Relaxed surfaces of NaSrVNbO6 (Fdd2)

Miller indices refer to the conventional cell with roughly a = 15.5 Å, b = 11.0 Å, c = 11.0 Å. A slab's termination, or an adsorbate's site, needn't be the most stable one. Unless it was free, the lattice is the bulk crystal's, which may come from another functional.

A (110) slab (12 Na, 12 Nb, 72 O, 12 Sr and 12 V atoms), relaxed in PBEsol:
120
Lattice="9.445 0 0 0 10.9664 0 0 0 28.7554" pbc="T T F"
O 3.113 8.854 7.267
O 7.468 4.538 7.368
O 7.628 0.661 7.542
O 3.456 2.135 7.506
Sr 6.185 2.539 7.75
Sr 1.825 10.707 7.791
O 9.121 9.444 8.038
O 4.58 6.338 8.139
Nb 3.599 7.739 8.629
V 8.198 10.624 8.773
Nb 7.689 5.5 8.881
V 3.153 2.603 9.099
O 7.038 7.205 9.396
O 2.191 3.96 9.648
O 9.407 5.567 9.593
O 9.421 0.366 9.837
O 2.306 6.901 9.778
O 2.532 1.223 9.91
O 6.996 1.782 9.904
O 4.674 2.887 9.862
O 2.057 9.622 9.889
O 7.071 9.885 9.93
Na 0.173 8.138 9.951
O 4.636 8.612 9.957
Na 9.304 2.641 10.104
O 6.952 4.403 10.146
Na 4.694 5.241 10.201
Na 4.817 10.916 10.156
Nb 1.537 5.488 10.929
Nb 6.356 8.2 10.961
V 1.557 10.775 11.093
V 6.229 2.716 11.152
O 0.598 4.094 11.913
O 5.491 6.776 11.941
O 5.353 1.35 12.03
O 3.124 5.368 12.02
O 7.938 8.06 12.015
Sr 7.914 0.005 12.078
O 0.864 1.358 12.133
O 0.801 6.816 12.105
Sr 3.093 8.148 12.149
O 0.68 9.593 12.143
O 3.079 10.707 12.107
O 5.462 4.059 12.244
O 5.659 9.54 12.226
O 7.721 2.619 12.253
Sr 3.149 2.758 12.255
Sr 7.792 5.481 12.363
Nb 9.4 2.739 13.229
V 4.717 5.487 13.283
V 9.437 8.177 13.322
Nb 4.669 10.91 13.271
O 3.717 1.315 14.294
O 3.859 6.842 14.315
O 8.533 9.504 14.297
O 6.264 0.216 14.378
Na 6.264 2.856 14.378
O 1.541 3.003 14.378
O 3.946 4.149 14.393
O 8.581 4.149 14.362
Na 1.541 5.585 14.378
O 6.264 5.6 14.378
O 8.668 6.842 14.44
O 1.541 8.245 14.378
Na 6.264 8.16 14.378
Na 1.541 10.821 14.378
O 8.81 1.315 14.461
O 3.994 9.504 14.458
V 3.09 8.177 15.434
Nb 3.127 2.739 15.526
V 7.81 5.487 15.473
Nb 7.859 10.91 15.484
Sr 4.735 5.481 16.392
O 4.806 2.619 16.503
Sr 9.378 2.758 16.5
O 7.065 4.059 16.512
O 6.868 9.54 16.529
O 2.218 1.358 16.622
Sr 9.434 8.148 16.606
O 2.402 9.593 16.612
O 0.003 10.707 16.649
Sr 4.614 0.005 16.678
O 7.174 1.35 16.725
O 9.403 5.368 16.736
O 2.281 6.816 16.651
O 4.59 8.06 16.74
O 2.484 4.094 16.842
O 7.036 6.776 16.815
V 6.298 2.716 17.603
V 1.525 10.775 17.662
Nb 1.545 5.488 17.826
Nb 6.171 8.2 17.794
O 5.575 4.403 18.609
Na 7.834 5.241 18.554
Na 7.711 10.916 18.6
Na 3.223 2.641 18.652
O 0.551 1.223 18.845
Na 2.909 8.138 18.804
O 7.891 8.612 18.798
O 5.457 9.885 18.826
O 3.106 0.366 18.918
O 5.531 1.782 18.851
O 7.854 2.887 18.893
O 1.026 9.622 18.866
O 0.776 6.901 18.977
O 0.891 3.96 19.108
O 3.12 5.567 19.163
O 5.489 7.205 19.36
V 9.374 2.603 19.656
Nb 4.838 5.5 19.874
V 4.329 10.624 19.982
Nb 8.929 7.739 20.127
O 7.947 6.338 20.617
O 3.406 9.444 20.717
Sr 6.342 2.539 21.006
Sr 1.257 10.707 20.965
O 4.899 0.661 21.213
O 9.071 2.135 21.249
O 5.06 4.538 21.387
O 9.414 8.854 21.489

A (210) slab (16 Na, 16 Nb, 96 O, 16 Sr and 16 V atoms), relaxed in PBEsol with the first 49 atoms held:
160
Lattice="10.9664 0 0 -5.4832 13.3922 0 0 0 27.8448" pbc="T T F"
V 5.455 3.306 11.632
O 6.861 8.761 12.146
O 9.603 2.036 12.167
O 4.128 2.148 12.285
O 1.386 8.835 12.291
O -1.348 8.976 12.44
O 1.393 2.239 12.468
O 6.834 2.323 12.476
O 4.092 8.954 12.522
V 2.714 1.009 13.129
O -0.338 4.417 13.144
Na 2.818 4.417 13.144
O 5.326 4.417 13.144
Na 8.106 4.417 13.144
Nb -2.742 7.737 13.119
O 0.183 11.132 13.066
Sr -2.741 11.176 13.081
Nb 8.225 1.098 13.169
V 2.714 7.826 13.159
Sr 2.742 11.051 13.207
O 5.667 11.095 13.222
O 6.834 6.511 13.812
O 1.393 6.596 13.82
O -1.391 13.273 13.766
O 4.135 13.251 13.848
O 1.386 0 13.996
O 4.128 6.687 14.003
O 6.861 0.074 14.142
O -1.364 6.799 14.121
O 2.925 2.094 14.709
Sr 5.484 2.254 14.68
O 8.408 2.253 14.727
V 5.455 5.528 14.656
O -3.08 8.87 14.718
Na 0.076 8.87 14.718
O 2.584 8.87 14.718
Na 5.364 8.87 14.718
Nb 0 12.204 14.683
Sr 0.001 2.093 14.756
Nb 0 5.535 14.754
V 5.455 12.211 14.78
O 1.378 4.274 15.294
O -1.364 10.94 15.315
O 6.869 4.347 15.44
O 4.128 11.052 15.434
O 4.135 4.488 15.588
O 1.393 11.144 15.616
O -4.133 11.228 15.624
O -1.391 4.467 15.67
O 5.298 1.994 7.116
O -0.043 1.646 7.246
O 5.906 8.691 7.163
O -0.13 8.57 7.352
Na 0.104 4.021 8.126
Na 5.493 4.127 8.189
Sr 5.798 10.923 8.209
Nb 5.418 0.928 8.52
Sr -0.276 10.786 8.453
O 3.351 11.033 8.479
O 2.353 4.119 8.628
O 7.891 4.348 8.575
O 4.185 6.338 8.578
Nb 5.527 7.659 8.573
O -2.676 11.011 8.587
O 1.231 12.945 8.59
V -0.055 0.953 8.72
V -0.089 7.61 8.706
O 3.86 0.048 9.02
O -1.327 6.457 8.975
O -4.324 13.159 9.013
O 1.427 6.826 9.109
O 9.348 0.313 9.177
O 6.96 6.826 9.378
Nb 2.797 5.445 9.803
Nb 2.706 12.081 9.812
O 0.258 2.25 9.864
V 8.172 5.331 9.907
O 5.099 8.95 9.854
O 5.644 2.105 9.961
O -0.257 8.783 10
V -2.73 12.074 10.003
Sr 2.773 2.137 10.162
Sr 8.145 2.28 10.166
Na -2.663 8.779 10.191
Na 2.661 8.833 10.207
O 1.356 10.896 10.511
O -1.397 4.309 10.615
O 4.173 4.351 10.637
O -4.097 11.052 10.735
O -1.329 11.206 10.836
O 6.857 4.475 10.917
O 1.387 4.603 11.001
O 4.092 11.339 11.013
O 2.945 6.759 11.429
O -2.883 13.338 11.501
O 2.361 13.377 11.489
Nb 0.025 3.358 11.591
O -2.487 6.602 11.562
Sr 0.073 6.695 11.645
V 0.006 10.004 11.615
Sr 5.445 6.52 11.726
Nb 5.447 10.062 11.659
Na -0.095 13.348 11.719
Na -5.388 13.281 11.805
Na 8.307 0.007 16.14
Sr 2.818 6.711 16.116
Na -2.831 13.322 16.084
Nb 2.749 3.224 16.216
V 8.207 3.283 16.222
Sr 8.146 6.589 16.206
V 2.746 9.896 16.201
O 5.646 6.618 16.324
Nb -2.754 9.942 16.261
O 5.272 13.337 16.341
O 0.281 6.562 16.402
O -0.313 13.272 16.407
O 6.855 2.011 16.924
O -1.357 8.729 16.877
O 4.093 8.742 16.928
O 1.346 2.043 16.98
O 9.535 2.233 17.1
O 1.382 8.899 17.114
O 6.865 9.023 17.349
O 4.107 2.413 17.434
Na 5.607 4.488 17.603
Na -0.108 4.411 17.684
Sr 0.031 11 17.674
Sr 5.4 11.131 17.727
V -0.128 1.194 17.842
O 8.039 4.435 17.938
O 2.27 4.473 17.879
O -2.465 11.259 17.859
Nb 5.447 7.841 18.05
V 0.081 7.924 17.954
O 2.865 10.993 17.959
Nb 5.519 1.204 18.07
O -1.231 6.495 18.573
O 4.302 6.293 18.75
O -4.272 13.23 18.697
O 9.452 0.137 18.915
O 0.974 12.943 18.869
O 7.026 6.837 18.969
V 8.334 5.686 19.137
O 1.446 7.005 19.103
V -2.807 12.419 19.145
O 3.883 0.288 19.16
O 0.021 2.287 19.239
O -0.319 9.026 19.169
Nb 2.65 5.61 19.302
Nb 2.66 12.25 19.318
O 5.051 9.037 19.354
O 6.09 2.192 19.474
Sr 2.38 2.288 19.484
Sr 8.505 2.551 19.536
Na -2.653 9.215 19.624
Na 2.745 9.141 19.762
O 8.54 4.821 20.533
O -2.96 11.516 20.497
O 2.617 4.445 20.665
O 2.742 11.306 20.807

A (113) slab (16 Na, 16 Nb, 96 O, 16 Sr and 16 V atoms), relaxed in PBEsol with the first 75 atoms held:
160
Lattice="9.445 0 0 -0.0992 14.4709 0 0 0 30.24" pbc="T T F"
O 0.889 4.793 11.929
O 0.885 11.969 11.905
O 0 2.206 12.008
Sr -0.011 9.238 12.291
Na 4.722 2.049 12.391
O 4.595 9.26 12.497
O 3.837 6.673 12.738
Nb 6.203 10.333 12.738
O 3.781 13.917 12.741
Nb 1.591 3.137 12.754
O 8.69 6.771 12.778
O 8.764 14.106 12.81
O 7.805 11.507 12.853
Na 3.082 11.424 13.056
Sr 7.791 4.201 13.191
O 3.14 4.147 13.366
O 2.194 8.678 13.52
O 2.279 1.467 13.576
O 7.166 1.632 13.644
V 4.712 5.242 13.586
O 7.145 8.83 13.628
Nb -0.039 12.424 13.595
Na 1.541 6.254 13.902
O 6.264 6.268 13.866
Sr 6.176 13.518 14.043
O 1.569 13.358 14.175
V 3.218 0.011 14.407
O 0.581 3.476 14.382
V 7.815 7.196 14.386
O 0.511 10.738 14.393
O 5.564 3.659 14.466
O 5.654 10.975 14.49
O 4.722 1.098 14.712
Sr 4.736 8.216 14.835
Na 0 1.01 14.929
O 9.387 8.131 14.997
O 8.461 5.634 15.236
V 6.227 2.088 15.257
O 4.067 5.76 15.288
Nb 1.492 9.28 15.27
O 8.464 12.871 15.283
O 3.971 13.056 15.312
O 3.082 10.468 15.39
Sr 3.17 3.03 15.674
Na 7.805 10.311 15.774
O 7.776 3.052 15.88
O 7.019 0.465 16.12
Nb 9.385 4.124 16.121
O 6.963 7.708 16.124
Nb 4.673 11.399 16.137
O 2.426 0.563 16.161
O 1.541 5.298 16.236
O 2.501 7.897 16.193
Na 6.264 5.215 16.439
Sr 1.428 12.463 16.574
O 6.222 12.409 16.749
O 5.375 2.47 16.903
O 0.881 2.621 17.011
Nb 3.142 6.216 16.977
O 5.361 9.73 16.959
O 0.803 9.894 17.027
V 7.794 13.505 16.969
O 0 0.06 17.249
Na 4.722 0.045 17.285
Sr 9.357 7.31 17.426
O 4.751 7.149 17.558
V 1.552 0.987 17.769
O 3.692 4.53 17.776
V 6.301 8.273 17.79
O 3.664 11.738 17.765
O 8.646 11.921 17.849
O 8.835 4.766 17.873
O 7.805 9.361 18.095
Sr 7.918 2.007 18.218
Na 3.082 9.272 18.311
O 8.557 14.425 7.498
O 6.634 9.436 8.214
Na 0.162 3.97 8.303
O 7.478 3.326 8.488
O 2.395 3.653 8.583
O 1.721 0.885 8.734
Sr 6.62 0.928 8.734
V 0.146 14.372 8.78
O 4.897 2.571 9.037
Nb 3.115 2.187 9.309
O 0.606 12.827 9.326
O 5.398 5.353 9.362
Nb 7.935 9.252 9.43
O 0.736 5.785 9.48
O 5.704 12.871 9.505
O -0.01 10.383 9.658
Sr 4.672 10.246 9.786
Nb 6.551 4.058 9.878
O 8.663 0.441 10.097
O 4.047 0.294 10.214
O 8.411 7.629 10.164
O 3.017 12.216 10.192
Sr 3.197 5.433 10.317
O 3.943 7.914 10.384
V 1.544 11.351 10.379
Na 7.84 12.456 10.624
O 7.906 5.048 10.787
O 6.917 9.852 10.888
V 4.855 13.422 10.868
O 6.734 2.386 11.03
V 0.095 6.149 10.954
O 2.244 9.872 10.981
O 2.704 2.574 11.1
Na 6.266 6.858 11.353
O 1.52 7.268 11.426
Sr 1.747 14.441 11.548
O 6.282 14.263 11.608
O 5.187 11.791 11.845
Nb 7.868 1.114 11.937
V 3.107 8.11 11.866
O 5.327 4.619 12.023
O 3.107 1.92 18.442
V 9.301 10.368 18.551
Nb 4.686 3.039 18.678
O 7.217 6.825 18.732
O 2.147 13.923 18.688
O 2.273 6.693 18.765
Na 1.552 4.023 18.896
O 6.336 4.206 18.875
Sr 6.253 11.423 18.904
O 7.189 13.928 18.863
O 1.333 11.371 19.275
O 0.665 1.439 19.55
O 5.765 1.58 19.544
O 5.477 8.719 19.582
O 0.683 8.838 19.628
Nb 2.958 12.461 19.571
Na -0.087 13.471 19.582
Nb 7.84 5.251 19.684
O 4.7 13.36 19.807
Sr 4.715 6.069 19.86
V 1.486 7.385 20.206
O 0.084 6.301 20.348
O 4.063 3.635 20.402
O 8.278 10.681 20.423
O 8.58 3.482 20.473
Na 7.732 8.205 20.494
O 3.791 10.706 20.523
Nb 6.294 0.009 20.551
Sr 3.034 1.219 20.863
V 9.325 1.976 21.01
O 3.104 8.046 21.041
V 4.546 9.205 20.985
O 6.757 5.615 21.138
O 7.986 0.855 21.254
O 2.351 12.853 21.349
Na 6.138 3.218 21.475
Sr 1.26 10.625 21.544
O 6.639 12.661 21.649
O 5.142 0.552 21.923
Nb 7.389 10.992 22.023
O 1.082 2.034 22.15
O 5.99 9.661 22.103
Na 4.373 12.903 22.385
O 8.804 10.865 23.128

A (100) slab (8 Na, 8 Nb, 48 O, 8 Sr and 8 V atoms), relaxed in PBEsol with the first 38 atoms held:
80
Lattice="7.7533 0 0 0.0022 7.7533 0 0 0 29.1581" pbc="T T F"
Na 1.993 1.992 11.599
Sr 5.754 2.001 11.614
O 3.766 3.765 11.599
Na 5.733 5.731 11.599
Sr 2.003 5.754 11.583
O 7.516 7.514 11.599
O 0.088 4.049 11.651
O 1.931 0.018 13.276
O 3.892 5.772 13.348
O 7.752 1.972 13.403
O 5.831 3.884 13.438
V 3.829 3.886 13.475
Nb 3.885 7.747 13.485
O 3.876 1.972 13.64
O 1.954 3.884 13.605
V 7.706 3.886 13.568
Nb 0.009 7.747 13.558
O 0.015 5.772 13.695
O 5.807 0.018 13.767
Sr 1.878 2.001 15.429
Na 5.87 1.992 15.444
O 7.643 3.765 15.444
O 3.965 4.049 15.392
Na 1.856 5.731 15.444
O 3.64 7.514 15.444
O 0.172 0.087 15.497
Sr 5.879 5.754 15.46
O 3.895 1.931 17.122
O 1.897 3.89 17.194
O 5.851 7.752 17.249
V 0.01 3.828 17.321
Nb 3.871 3.883 17.33
O 0.009 5.83 17.284
Nb 3.87 0.007 17.404
V 0.011 7.705 17.414
O 1.896 0.014 17.54
O 0.008 1.953 17.451
O 5.85 3.875 17.486
O 0.288 0.212 7.726
O 7.662 3.585 7.758
Sr 1.954 2.042 7.876
O 3.951 3.872 7.863
O 3.729 7.631 7.851
Na 5.742 2.11 7.988
Sr 5.595 5.794 7.957
Na 1.991 5.963 8.058
O 5.778 0.152 9.442
O 7.63 5.829 9.417
Nb 7.718 0.037 9.57
V 3.814 0.113 9.591
O 3.753 1.917 9.634
Nb 7.733 3.885 9.636
O 1.958 3.998 9.594
V 3.848 3.944 9.657
O 5.764 3.822 9.78
O 3.948 5.778 9.77
O 1.982 7.688 9.875
O 0.12 1.943 9.952
O 4.103 0.069 11.545
O 3.894 5.803 17.686
Sr 5.926 1.884 19.293
Sr 1.883 5.876 19.324
O 7.643 7.679 19.309
O 3.954 0.206 19.372
Na 1.857 1.796 19.359
O 3.661 3.622 19.395
O 0.113 3.915 19.356
Na 5.855 5.877 19.396
V 0.076 0 21.064
O 3.818 5.84 21.135
O 1.847 7.733 21.128
V 4.004 7.729 21.131
O 7.699 1.884 21.211
Nb 3.789 3.783 21.241
Nb 7.728 3.895 21.197
O 7.731 5.85 21.295
O 5.754 7.745 21.262
O 5.77 3.848 21.388
O 3.846 1.861 21.468
O 1.892 3.887 21.67
